Relaxed structures from a DFT study of these cases:
- Al on Si's site in Ni2Si (Pnma)
- Al on Ni's site in Ni2Si (Pnma)

They can include metastable forms and reference structures, such as a clean host or a free molecule. Learned potentials proposed many of the starting structures, and made any amorphous part.

A periodic cell (AlNi128Si63), relaxed in r2SCAN:
192
Lattice="0 0 -14.0234 -9.8574 -7.398 -7.0117 -9.8574 7.398 7.0117" pbc="T T T"
Ni -10.696 -6.47 -17.954
Ni -9.015 -4.62 -17.112
Si -11.287 -4.621 -16.731
Si -6.345 -4.619 -16.73
Ni -12.533 -2.774 -16.083
Ni -7.597 -2.774 -16.092
Ni -10.062 -6.451 -15.48
Ni -15.001 -2.774 -15.469
Ni -10.066 -2.774 -15.47
Ni -5.138 -2.774 -15.469
Si -8.815 -4.617 -14.83
Si -13.758 -0.927 -14.829
Si -8.815 -0.932 -14.83
Si -3.901 -0.922 -14.821
Ni -11.485 -4.619 -14.446
Ni -6.544 -4.624 -14.445
Ni -16.407 -0.925 -14.442
Ni -11.485 -0.93 -14.446
Ni -6.544 -0.924 -14.445
Ni -1.628 -0.92 -14.44
Ni -13.167 -2.774 -13.603
Ni -8.226 -2.774 -13.606
Si -10.899 -6.462 -13.221
Si -15.819 -2.774 -13.218
Si -10.892 -2.774 -13.222
Si -5.954 -2.774 -13.221
Ni -9.644 -4.62 -12.583
Ni -14.576 -0.926 -12.576
Ni -9.644 -0.928 -12.583
Ni -4.722 -0.918 -12.572
Ni -12.111 -4.62 -11.961
Ni -7.181 -4.621 -11.964
Ni -17.042 -0.926 -11.962
Ni -12.111 -0.929 -11.961
Ni -7.181 -0.928 -11.964
Ni -2.26 -0.918 -11.966
Si -13.359 -2.774 -11.32
Si -8.425 -2.774 -11.322
Si -18.28 0.928 -11.318
Si -13.357 0.918 -11.318
Si -8.414 0.925 -11.316
Si -3.506 0.927 -11.322
Ni -10.694 -6.462 -10.931
Ni -15.63 -2.774 -10.934
Ni -10.696 -2.774 -10.938
Ni -5.767 -2.774 -10.939
Ni -15.628 0.925 -10.937
Ni -10.694 0.914 -10.931
Ni -5.779 0.928 -10.938
Ni -9.012 -4.623 -10.099
Ni -13.951 -0.929 -10.096
Ni -9.012 -0.925 -10.099
Ni -4.085 -0.924 -10.095
Ni -13.926 2.777 -10.096
Ni -9.023 2.774 -10.083
Ni -4.09 2.777 -10.101
Si -11.284 -4.619 -9.712
Si -6.359 -4.624 -9.716
Si -16.224 -0.924 -9.713
Si -11.284 -0.929 -9.712
Si -6.359 -0.924 -9.716
Si -1.433 -0.923 -9.73
Si -11.301 2.763 -9.711
Si -6.362 2.778 -9.714
Ni -12.535 -2.774 -9.072
Ni -7.603 -2.774 -9.075
Ni -17.457 0.934 -9.073
Ni -12.533 0.915 -9.07
Ni -7.603 0.925 -9.069
Ni -2.678 0.936 -9.083
Ni -7.608 4.624 -9.082
Ni -12.533 4.624 -9.041
Ni -10.066 -6.471 -8.452
Ni -10.066 -2.774 -8.455
Ni -5.141 -2.774 -8.471
Ni -14.998 0.918 -8.456
Ni -10.066 0.923 -8.452
Ni -5.14 0.925 -8.46
Ni -15.005 -2.774 -8.447
Ni -10.064 4.624 -8.433
Si -8.818 -4.622 -7.815
Si -13.752 -0.928 -7.814
Si -8.818 -0.926 -7.815
Si -3.899 -0.923 -7.81
Si -13.759 2.771 -7.809
Si -8.822 2.774 -7.806
Si -3.901 2.777 -7.817
Si -8.822 6.474 -7.806
Ni -1.631 -0.873 -7.463
Ni -11.479 -4.622 -7.431
Ni -6.545 -4.623 -7.429
Ni -16.438 -0.925 -7.433
Ni -11.479 -0.927 -7.431
Ni -6.545 -0.926 -7.429
Ni -11.486 2.77 -7.429
Ni -6.55 2.775 -7.43
Ni -13.164 -2.774 -6.591
Ni -8.221 -2.774 -6.593
Ni -18.084 0.935 -6.599
Ni -13.167 0.921 -6.592
Ni -8.232 0.923 -6.589
Ni -3.314 0.933 -6.595
Ni -13.177 4.624 -6.581
Ni -8.231 4.624 -6.584
Si -10.891 -6.472 -6.21
Si -15.831 -2.774 -6.21
Si -10.89 -2.774 -6.211
Si -5.942 -2.774 -6.211
Si -15.82 0.919 -6.211
Si -10.891 0.923 -6.21
Si -5.96 0.925 -6.209
Si -10.901 4.624 -6.215
Ni -9.644 -4.621 -5.57
Ni -14.58 -0.928 -5.57
Ni -9.644 -0.927 -5.57
Ni -4.715 -0.913 -5.555
Ni -14.579 2.768 -5.561
Ni -9.65 2.774 -5.565
Ni -4.719 2.776 -5.564
Ni -9.65 6.473 -5.565
Ni -12.113 -4.626 -4.954
Ni -12.113 -0.922 -4.954
Ni -2.245 -0.899 -4.96
Ni -12.118 2.768 -4.954
Ni -7.184 2.775 -4.95
Ni -7.177 -4.617 -4.946
Ni -17.039 -0.945 -4.943
Ni -7.177 -0.932 -4.946
Si -13.348 -2.774 -4.308
Si -8.43 -2.774 -4.313
Si -18.271 0.924 -4.304
Si -13.363 0.923 -4.31
Si -8.422 0.921 -4.307
Si -3.5 0.932 -4.306
Si -13.347 4.624 -4.296
Si -8.431 4.624 -4.298
Ni -15.613 -2.774 -3.926
Ni -10.703 -2.774 -3.928
Ni -5.73 -2.774 -3.931
Ni -15.636 0.921 -3.926
Ni -10.696 0.922 -3.93
Ni -5.77 0.925 -3.925
Ni -10.711 4.624 -3.945
Ni -13.947 -0.927 -3.089
Ni -9.015 -0.929 -3.088
Ni -4.069 -0.927 -3.085
Ni -13.942 2.774 -3.084
Ni -9.009 2.766 -3.081
Ni -4.093 2.778 -3.084
Ni -9.009 6.481 -3.081
Si -16.22 -0.928 -2.702
Si -11.287 -0.928 -2.707
Si -6.345 -0.929 -2.707
Si -1.444 -0.913 -2.699
Si -11.29 2.772 -2.718
Si -6.366 2.774 -2.701
Ni -17.461 0.924 -2.057
Ni -12.535 0.914 -2.071
Ni -7.6 0.916 -2.062
Ni -2.676 0.935 -2.058
Ni -7.605 4.624 -2.056
Ni -12.526 4.624 -2.038
Ni -10.062 0.903 -1.457
Ni -10.06 4.624 -1.527
Ni -14.997 0.925 -1.448
Ni -5.141 0.932 -1.444
Si -13.757 2.773 -0.798
Si -8.878 2.779 -0.778
Si -3.895 2.778 -0.802
Si -8.878 6.469 -0.778
Ni -11.489 2.723 -0.451
Ni -6.581 2.775 -0.421
Ni -18.089 0.927 0.423
Ni -13.171 0.917 0.417
Ni -8.226 0.915 0.412
Ni -3.309 0.929 0.42
Ni -13.217 4.624 0.419
Ni -8.248 4.624 0.417
Si -15.817 0.924 0.802
Si -10.899 0.914 0.803
Si -5.963 0.93 0.8
Al -10.846 4.624 0.782
Ni -4.723 2.777 1.441
Ni -9.624 2.703 1.484
Ni -14.572 2.762 1.457
Ni -9.624 6.545 1.484
Ni -12.102 2.749 2.052
Ni -7.182 2.795 2.069
Si -13.29 4.624 2.704
Si -8.49 4.624 2.684
Ni -10.728 4.624 3.145
Ni -9.023 6.473 3.94

A periodic cell (AlNi127Si64), relaxed in r2SCAN:
192
Lattice="0 0 -14.0234 -9.8574 -7.398 -7.0117 -9.8574 7.398 7.0117" pbc="T T T"
Ni -10.698 -6.466 -17.96
Ni -9.016 -4.619 -17.108
Si -11.288 -4.621 -16.733
Si -6.336 -4.621 -16.717
Ni -12.529 -2.774 -16.089
Ni -7.593 -2.774 -16.089
Ni -10.063 -6.468 -15.482
Ni -14.991 -2.774 -15.469
Ni -10.063 -2.774 -15.474
Ni -5.12 -2.774 -15.456
Si -8.821 -4.622 -14.826
Si -13.755 -0.927 -14.828
Si -8.821 -0.926 -14.826
Si -3.852 -0.92 -14.825
Si -18.608 -0.82 -14.786
Ni -1.534 -0.975 -14.476
Ni -11.479 -4.621 -14.45
Ni -6.553 -4.62 -14.441
Ni -16.369 -0.917 -14.435
Ni -11.479 -0.928 -14.45
Ni -6.553 -0.928 -14.441
Ni -13.16 -2.774 -13.607
Ni -8.228 -2.774 -13.608
Si -10.885 -6.465 -13.237
Si -15.849 -2.774 -13.217
Si -10.891 -2.774 -13.228
Si -5.954 -2.774 -13.222
Ni -9.645 -4.617 -12.583
Ni -14.578 -0.937 -12.576
Ni -9.645 -0.932 -12.583
Ni -4.713 -0.923 -12.587
Ni -12.117 -4.609 -11.966
Ni -7.176 -4.622 -11.964
Ni -17.045 -0.924 -11.973
Ni -12.117 -0.939 -11.966
Ni -7.176 -0.927 -11.964
Ni -2.247 -0.916 -11.982
Si -13.376 -2.774 -11.323
Si -8.417 -2.774 -11.326
Si -18.278 0.93 -11.306
Si -13.357 0.909 -11.323
Si -8.425 0.918 -11.319
Si -3.501 0.927 -11.321
Ni -10.698 -6.438 -10.953
Ni -10.698 0.889 -10.953
Ni -15.654 -2.774 -10.936
Ni -10.69 -2.774 -10.944
Ni -5.756 -2.774 -10.941
Ni -15.627 0.925 -10.93
Ni -5.775 0.926 -10.937
Ni -9.007 -4.615 -10.103
Ni -13.963 -0.934 -10.097
Ni -9.007 -0.934 -10.103
Ni -4.071 -0.927 -10.105
Ni -13.909 2.772 -10.101
Ni -9.062 2.766 -10.066
Ni -4.09 2.774 -10.099
Si -11.397 2.699 -9.801
Si -11.279 -4.607 -9.712
Si -6.345 -4.618 -9.715
Si -16.233 -0.922 -9.713
Si -11.279 -0.942 -9.712
Si -6.345 -0.931 -9.715
Si -1.436 -0.911 -9.725
Si -6.364 2.774 -9.71
Ni -12.54 -2.774 -9.076
Ni -7.595 -2.774 -9.073
Ni -17.457 0.933 -9.066
Ni -12.54 0.881 -9.057
Ni -7.597 0.914 -9.079
Ni -2.671 0.932 -9.075
Ni -12.492 4.624 -9.055
Ni -7.625 4.624 -9.052
Al -10.075 4.624 -8.655
Ni -10.066 -6.448 -8.459
Ni -15.008 -2.774 -8.456
Ni -10.068 -2.774 -8.455
Ni -5.13 -2.774 -8.458
Ni -10.066 0.899 -8.459
Ni -5.13 0.915 -8.468
Ni -14.996 0.936 -8.447
Si -8.812 -4.612 -7.821
Si -13.769 -0.929 -7.808
Si -8.812 -0.936 -7.821
Si -3.89 -0.924 -7.814
Si -8.751 2.669 -7.775
Si -13.709 2.77 -7.813
Si -3.897 2.777 -7.817
Ni -11.391 2.825 -7.465
Ni -11.491 -4.617 -7.43
Ni -6.534 -4.613 -7.428
Ni -16.414 -0.923 -7.425
Ni -11.491 -0.931 -7.43
Ni -6.534 -0.935 -7.428
Ni -1.61 -0.917 -7.447
Ni -6.512 2.767 -7.424
Ni -13.174 -2.774 -6.59
Ni -8.229 -2.774 -6.589
Ni -18.101 0.922 -6.59
Ni -13.167 0.918 -6.588
Ni -8.193 0.868 -6.566
Ni -3.311 0.932 -6.597
Ni -13.148 4.624 -6.599
Ni -8.302 4.624 -6.642
Si -10.899 -6.471 -6.222
Si -15.835 -2.774 -6.203
Si -10.899 -2.774 -6.209
Si -5.959 -2.774 -6.197
Si -15.824 0.927 -6.207
Si -10.899 0.923 -6.222
Si -5.927 0.915 -6.207
Si -10.904 4.624 -6.102
Ni -9.651 -4.617 -5.566
Ni -14.592 -0.931 -5.558
Ni -9.651 -0.932 -5.566
Ni -4.714 -0.932 -5.562
Ni -14.57 2.773 -5.576
Ni -9.639 2.753 -5.576
Ni -4.72 2.786 -5.564
Ni -9.639 6.494 -5.576
Ni -12.121 -4.617 -4.952
Ni -12.121 -0.931 -4.952
Ni -2.268 -0.902 -5.005
Ni -12.104 2.765 -4.97
Ni -7.188 2.773 -4.962
Ni -7.174 -4.612 -4.936
Ni -17.059 -0.927 -4.936
Ni -7.174 -0.937 -4.936
Si -13.372 -2.774 -4.307
Si -8.43 -2.774 -4.307
Si -18.282 0.932 -4.307
Si -13.358 0.923 -4.309
Si -8.421 0.919 -4.294
Si -3.5 0.94 -4.311
Si -13.336 4.624 -4.312
Si -8.429 4.624 -4.328
Ni -15.651 -2.774 -3.915
Ni -10.701 -2.774 -3.929
Ni -5.742 -2.774 -3.914
Ni -15.632 0.923 -3.925
Ni -10.698 0.918 -3.936
Ni -5.77 0.924 -3.918
Ni -10.702 4.624 -3.877
Ni -13.948 -0.925 -3.087
Ni -9.016 -0.93 -3.084
Ni -4.052 -0.922 -3.09
Ni -13.929 2.777 -3.093
Ni -9.009 2.775 -3.09
Ni -4.106 2.783 -3.085
Ni -9.009 6.473 -3.09
Si -1.54 -0.85 -2.79
Si -16.221 -0.924 -2.699
Si -11.288 -0.927 -2.71
Si -6.336 -0.928 -2.694
Si -11.293 2.761 -2.713
Si -6.376 2.771 -2.702
Ni -17.454 0.936 -2.068
Ni -12.528 0.918 -2.063
Ni -7.6 0.916 -2.054
Ni -12.526 4.624 -2.05
Ni -7.608 4.624 -2.053
Ni -2.682 0.968 -2.045
Ni -14.988 0.934 -1.456
Ni -10.063 0.919 -1.458
Ni -10.058 4.624 -1.451
Ni -5.139 0.913 -1.435
Si -13.747 2.774 -0.803
Si -8.83 2.772 -0.8
Si -3.912 2.778 -0.796
Si -8.83 6.475 -0.8
Ni -11.468 2.766 -0.435
Ni -6.556 2.772 -0.413
Ni -13.168 0.918 0.414
Ni -8.244 0.927 0.421
Ni -3.309 0.932 0.424
Ni -18.051 0.982 0.446
Ni -13.155 4.624 0.416
Ni -8.25 4.624 0.426
Si -15.784 0.934 0.805
Si -10.885 0.916 0.787
Si -5.967 0.922 0.805
Si -10.872 4.624 0.76
Ni -14.572 2.781 1.45
Ni -9.658 2.774 1.463
Ni -4.734 2.781 1.454
Ni -9.658 6.474 1.463
Ni -12.125 2.752 2.006
Ni -7.201 2.777 2.076
Si -13.33 4.624 2.697
Si -8.456 4.624 2.715
Ni -10.765 4.624 3.066
Ni -9.062 6.481 3.958

A periodic cell (AlNi127Si64), relaxed in r2SCAN:
192
Lattice="0 0 -14.0234 -9.8574 -7.398 -7.0117 -9.8574 7.398 7.0117" pbc="T T T"
Ni -10.697 -6.468 -17.948
Ni -9.011 -4.623 -17.109
Si -11.284 -4.621 -16.723
Si -6.361 -4.632 -16.725
Ni -12.529 -2.774 -16.086
Ni -7.602 -2.774 -16.074
Ni -10.061 -6.464 -15.473
Ni -14.993 -2.774 -15.46
Ni -10.065 -2.774 -15.467
Ni -5.12 -2.774 -15.481
Si -8.82 -4.621 -14.824
Si -13.746 -0.928 -14.828
Si -8.82 -0.928 -14.824
Si -3.886 -0.923 -14.829
Ni -11.474 -4.625 -14.44
Ni -6.547 -4.617 -14.442
Ni -16.425 -0.925 -14.447
Ni -11.474 -0.923 -14.44
Ni -6.547 -0.932 -14.442
Ni -1.611 -0.925 -14.403
Ni -13.156 -2.774 -13.605
Ni -8.236 -2.774 -13.598
Si -10.88 -6.478 -13.215
Si -15.842 -2.774 -13.226
Si -10.887 -2.774 -13.222
Si -5.959 -2.774 -13.224
Ni -9.649 -4.625 -12.573
Ni -14.582 -0.933 -12.59
Ni -9.649 -0.924 -12.573
Ni -4.715 -0.933 -12.579
Ni -12.117 -4.617 -11.964
Ni -7.183 -4.631 -11.962
Ni -17.043 -0.924 -11.966
Ni -12.117 -0.931 -11.964
Ni -7.183 -0.918 -11.962
Ni -2.258 -0.923 -11.959
Si -13.364 -2.774 -11.327
Si -8.414 -2.774 -11.317
Si -18.282 0.927 -11.323
Si -13.338 0.926 -11.321
Si -8.459 0.923 -11.319
Si -3.494 0.925 -11.315
Ni -10.724 -6.462 -10.933
Ni -15.637 -2.774 -10.942
Ni -10.69 -2.774 -10.941
Ni -5.773 -2.774 -10.938
Ni -15.62 0.921 -10.939
Ni -10.724 0.914 -10.933
Ni -5.758 0.915 -10.934
Ni -9.009 -4.621 -10.095
Ni -13.959 -0.934 -10.107
Ni -9.009 -0.928 -10.095
Ni -4.082 -0.927 -10.096
Ni -13.936 2.763 -10.099
Ni -9.047 2.814 -10.124
Ni -4.083 2.775 -10.098
Si -11.277 -4.606 -9.71
Si -6.359 -4.624 -9.713
Si -16.224 -0.924 -9.718
Si -11.277 -0.943 -9.71
Si -6.359 -0.924 -9.713
Si -1.432 -0.92 -9.729
Si -6.354 2.77 -9.714
Si -11.347 2.664 -9.632
Ni -12.503 4.624 -9.161
Ni -12.539 -2.774 -9.077
Ni -7.597 -2.774 -9.067
Ni -17.46 0.926 -9.071
Ni -7.608 0.932 -9.083
Ni -2.672 0.928 -9.069
Ni -12.558 0.855 -9.049
Ni -7.597 4.624 -9.037
Ni -15.003 -2.774 -8.46
Ni -10.065 -2.774 -8.453
Ni -5.132 -2.774 -8.461
Ni -15.003 0.932 -8.455
Ni -5.139 0.932 -8.454
Ni -10.093 4.624 -8.515
Ni -10.073 -6.46 -8.447
Ni -10.073 0.912 -8.447
Si -8.814 -4.619 -7.813
Si -13.77 -0.929 -7.81
Si -8.814 -0.929 -7.813
Si -3.904 -0.917 -7.811
Si -13.743 2.773 -7.818
Si -8.843 2.775 -7.825
Si -3.889 2.778 -7.816
Si -8.843 6.473 -7.825
Ni -11.491 -4.609 -7.425
Ni -6.54 -4.624 -7.43
Ni -16.409 -0.925 -7.432
Ni -11.491 -0.939 -7.425
Ni -6.54 -0.924 -7.43
Ni -1.63 -0.892 -7.448
Ni -11.468 2.775 -7.392
Ni -6.568 2.774 -7.435
Ni -13.171 -2.774 -6.592
Ni -8.223 -2.774 -6.59
Ni -18.1 0.926 -6.593
Ni -13.172 0.923 -6.584
Ni -8.243 0.925 -6.6
Ni -3.302 0.933 -6.589
Ni -13.148 4.624 -6.607
Ni -8.266 4.624 -6.594
Si -10.894 -6.458 -6.203
Si -15.827 -2.774 -6.21
Si -10.898 -2.774 -6.202
Si -5.948 -2.774 -6.21
Si -15.814 0.93 -6.212
Si -10.894 0.91 -6.203
Si -5.97 0.931 -6.209
Si -10.871 4.624 -6.201
Ni -9.646 -4.616 -5.567
Ni -14.577 -0.933 -5.563
Ni -9.646 -0.933 -5.567
Ni -4.715 -0.912 -5.564
Ni -14.573 2.783 -5.567
Ni -9.647 2.765 -5.559
Ni -4.725 2.782 -5.578
Ni -9.647 6.483 -5.559
Ni -7.186 -4.636 -4.958
Ni -17.03 -0.857 -4.962
Ni -7.186 -0.913 -4.958
Ni -7.185 2.773 -4.955
Ni -12.11 -4.624 -4.947
Ni -2.232 -0.99 -4.92
Ni -12.11 -0.925 -4.947
Ni -12.115 2.772 -4.948
Si -13.349 -2.774 -4.309
Si -8.417 -2.774 -4.306
Si -18.316 0.927 -4.308
Si -13.351 0.924 -4.303
Si -8.425 0.922 -4.312
Si -3.481 0.924 -4.309
Si -13.355 4.624 -4.312
Si -8.426 4.624 -4.307
Ni -15.634 -2.774 -3.916
Ni -10.693 -2.774 -3.923
Ni -5.831 -2.774 -3.917
Ni -15.615 0.934 -3.922
Ni -10.697 0.92 -3.924
Ni -5.762 0.929 -3.927
Ni -10.706 4.624 -3.935
Ni -13.94 -0.925 -3.086
Ni -9.011 -0.926 -3.086
Ni -4.079 -0.914 -3.088
Ni -13.939 2.776 -3.084
Ni -9.011 2.769 -3.091
Ni -4.102 2.783 -3.095
Ni -9.011 6.479 -3.091
Si -16.211 -0.92 -2.702
Si -11.284 -0.928 -2.7
Si -6.361 -0.916 -2.701
Si -11.29 2.769 -2.717
Si -6.366 2.773 -2.706
Si -1.49 -0.815 -2.62
Ni -17.465 0.918 -2.071
Ni -12.529 0.921 -2.057
Ni -7.602 0.924 -2.059
Ni -12.522 4.624 -2.054
Ni -7.6 4.624 -2.064
Ni -2.7 0.994 -2.038
Ni -10.061 0.916 -1.45
Ni -10.05 4.624 -1.515
Ni -14.997 0.918 -1.443
Ni -5.145 0.918 -1.444
Si -13.762 2.767 -0.8
Si -8.826 2.77 -0.809
Si -3.913 2.778 -0.799
Si -8.826 6.478 -0.809
Ni -11.487 2.742 -0.436
Ni -6.552 2.775 -0.421
Ni -18.1 0.925 0.412
Ni -13.16 0.917 0.422
Ni -8.242 0.923 0.418
Ni -3.315 0.926 0.428
Ni -13.167 4.624 0.411
Ni -8.249 4.624 0.405
Si -10.87 4.624 0.62
Si -15.827 0.918 0.802
Si -10.88 0.93 0.808
Si -5.956 0.919 0.8
Ni -14.572 2.761 1.447
Ni -4.72 2.783 1.449
Ni -9.664 2.817 1.45
Ni -9.664 6.431 1.45
Ni -7.173 2.707 2.05
Ni -12.089 2.839 2.091
Si -13.47 4.624 2.667
Si -8.159 4.624 2.711
Al -10.63 4.624 3.077
Ni -9.047 6.433 3.899
